Relaxed surfaces of Ca2Pd3Au (R-3m)

Miller indices refer to the conventional cell with roughly a = 5.6 Å, c = 13.4 Å. A slab's termination, or an adsorbate's site, needn't be the most stable one. Unless it was free, the lattice is the bulk crystal's, which may come from another functional.

A (0001) slab (4 Au, 8 Ca and 12 Pd atoms), relaxed in RPBE:
24
Lattice="5.61 0 0 0 9.7167 0 0 0 24.09" pbc="T T F"
Au 0 9.658 7.471
Ca 2.805 1.436 8.139
Ca 0 6.556 8.28
Pd 0 1.609 9.756
Pd 1.425 4.064 9.752
Pd 4.185 4.064 9.752
Pd 2.805 6.445 9.832
Pd 1.391 8.894 9.839
Pd 4.219 8.894 9.839
Ca 2.805 1.624 11.497
Ca 0 6.473 11.602
Au 0 3.233 11.998
Au 2.805 8.103 12.092
Ca 2.805 4.864 12.488
Ca 0 9.712 12.593
Pd 2.805 0.011 14.333
Pd 1.414 2.442 14.251
Pd 4.196 2.442 14.251
Pd 0 4.891 14.258
Pd 1.38 7.272 14.338
Pd 4.23 7.272 14.338
Ca 2.805 4.78 15.81
Ca 0 0.184 15.951
Au 2.805 1.678 16.619

A (0001) slab with CO added as an adsorbate (8 Au, 1 C, 16 Ca, 1 O and 24 Pd atoms), relaxed in RPBE with the first 26 atoms held:
50
Lattice="5.61 9.7167 0 -5.61 9.7167 0 0 0 24.09" pbc="T T F"
Au 0 9.658 6.221
Au 0 19.375 6.221
Ca -2.805 11.152 6.889
Ca 2.805 11.152 6.889
Ca 0 6.556 7.03
Ca 0 16.272 7.03
Pd 0 1.609 8.506
Pd -1.425 4.064 8.502
Pd 1.425 4.064 8.502
Pd 0 11.325 8.506
Pd -1.425 13.781 8.502
Pd 1.425 13.781 8.502
Pd -2.805 6.445 8.582
Pd 2.805 6.445 8.582
Pd -4.219 8.894 8.589
Pd -1.391 8.894 8.589
Pd 1.391 8.894 8.589
Pd 4.219 8.894 8.589
Ca -2.805 11.341 10.247
Ca 2.805 11.341 10.247
Ca 0 6.473 10.352
Ca 0 16.189 10.352
Au 0 3.233 10.748
Au 0 12.95 10.748
Au -2.805 8.103 10.842
Au 2.805 8.103 10.842
Ca -2.763 4.859 11.259
Ca 2.784 4.853 11.3
Ca -5.588 9.746 11.37
Ca 0.011 9.715 11.352
Pd -1.364 2.447 13.013
Pd 0.051 4.907 13.017
Pd -4.142 12.201 13.011
Pd -1.37 12.169 12.999
Pd 1.467 12.166 12.983
Pd 0.099 14.587 12.979
Pd -1.352 7.281 13.087
Pd 1.411 7.281 13.089
Pd -2.798 9.747 13.09
Pd 2.848 9.745 13.071
Pd -1.355 17.051 13.068
Pd -4.163 7.291 13.334
C -0.103 16.093 14.358
Ca -2.553 4.744 14.618
Ca 0.029 9.875 14.695
Ca -2.512 14.547 14.734
Ca 0.067 0.365 14.767
Au -2.724 11.445 15.369
Au 2.839 11.395 15.364
O -0.451 15.834 15.536

A (0001) slab with CO added as an adsorbate (8 Au, 1 C, 16 Ca, 1 O and 24 Pd atoms), relaxed in RPBE with the first 26 atoms held:
50
Lattice="5.61 9.7167 0 -5.61 9.7167 0 0 0 24.09" pbc="T T F"
Au 0 9.658 6.221
Au 0 19.375 6.221
Ca -2.805 11.152 6.889
Ca 2.805 11.152 6.889
Ca 0 6.556 7.03
Ca 0 16.272 7.03
Pd 0 1.609 8.506
Pd -1.425 4.064 8.502
Pd 1.425 4.064 8.502
Pd 0 11.325 8.506
Pd -1.425 13.781 8.502
Pd 1.425 13.781 8.502
Pd -2.805 6.445 8.582
Pd 2.805 6.445 8.582
Pd -4.219 8.894 8.589
Pd -1.391 8.894 8.589
Pd 1.391 8.894 8.589
Pd 4.219 8.894 8.589
Ca -2.805 11.341 10.247
Ca 2.805 11.341 10.247
Ca 0 6.473 10.352
Ca 0 16.189 10.352
Au 0 3.233 10.748
Au 0 12.95 10.748
Au -2.805 8.103 10.842
Au 2.805 8.103 10.842
Ca -2.783 14.568 11.254
Ca 2.783 14.568 11.254
Ca 0 -0.001 11.352
Ca 0 9.739 11.363
Pd 0 4.863 13.034
Pd -4.191 12.161 12.994
Pd -1.413 12.167 13.009
Pd 1.413 12.167 13.009
Pd 4.191 12.161 12.994
Pd 0 14.609 13.027
Pd -2.794 9.736 13.076
Pd 2.794 9.736 13.076
Pd -1.378 16.985 13.083
Pd 1.378 16.985 13.083
Pd -1.412 7.292 13.165
Pd 1.412 7.292 13.165
C 0 6.427 14.388
Ca -2.707 14.459 14.622
Ca 2.707 14.459 14.622
Ca 0 0.161 14.7
Ca 0 10.045 14.765
Au -2.815 11.393 15.368
Au 2.815 11.393 15.368
O 0 6.308 15.615

A (0001) slab with CO added as an adsorbate (8 Au, 1 C, 16 Ca, 1 O and 24 Pd atoms), relaxed in RPBE with the first 26 atoms held:
50
Lattice="5.61 9.7167 0 -5.61 9.7167 0 0 0 24.09" pbc="T T F"
Au 0 9.658 6.221
Au 0 19.375 6.221
Ca -2.805 11.152 6.889
Ca 2.805 11.152 6.889
Ca 0 6.556 7.03
Ca 0 16.272 7.03
Pd 0 1.609 8.506
Pd -1.425 4.064 8.502
Pd 1.425 4.064 8.502
Pd 0 11.325 8.506
Pd -1.425 13.781 8.502
Pd 1.425 13.781 8.502
Pd -2.805 6.445 8.582
Pd 2.805 6.445 8.582
Pd -4.219 8.894 8.589
Pd -1.391 8.894 8.589
Pd 1.391 8.894 8.589
Pd 4.219 8.894 8.589
Ca -2.805 11.341 10.247
Ca 2.805 11.341 10.247
Ca 0 6.473 10.352
Ca 0 16.189 10.352
Au 0 3.233 10.748
Au 0 12.95 10.748
Au -2.805 8.103 10.842
Au 2.805 8.103 10.842
Ca -2.788 14.545 11.262
Ca 2.788 14.545 11.262
Ca 0 9.736 11.374
Ca 0 19.424 11.353
Pd -4.186 12.137 13.017
Pd -1.402 12.083 13.002
Pd 1.4 12.082 13.002
Pd 4.184 12.136 13.016
Pd -0.001 14.551 13.033
Pd -1.449 7.203 13.075
Pd 1.447 7.203 13.073
Pd -2.808 9.682 13.076
Pd 2.808 9.682 13.076
Pd -1.372 16.932 13.067
Pd 1.37 16.932 13.066
Pd -0.002 4.832 13.25
C -0.001 6.603 14.372
Ca -2.616 14.345 14.617
Ca 2.612 14.344 14.617
Ca 0 0.158 14.702
Ca -0.001 9.556 14.847
Au -2.755 11.27 15.371
Au 2.753 11.269 15.371
O 0 6.972 15.567
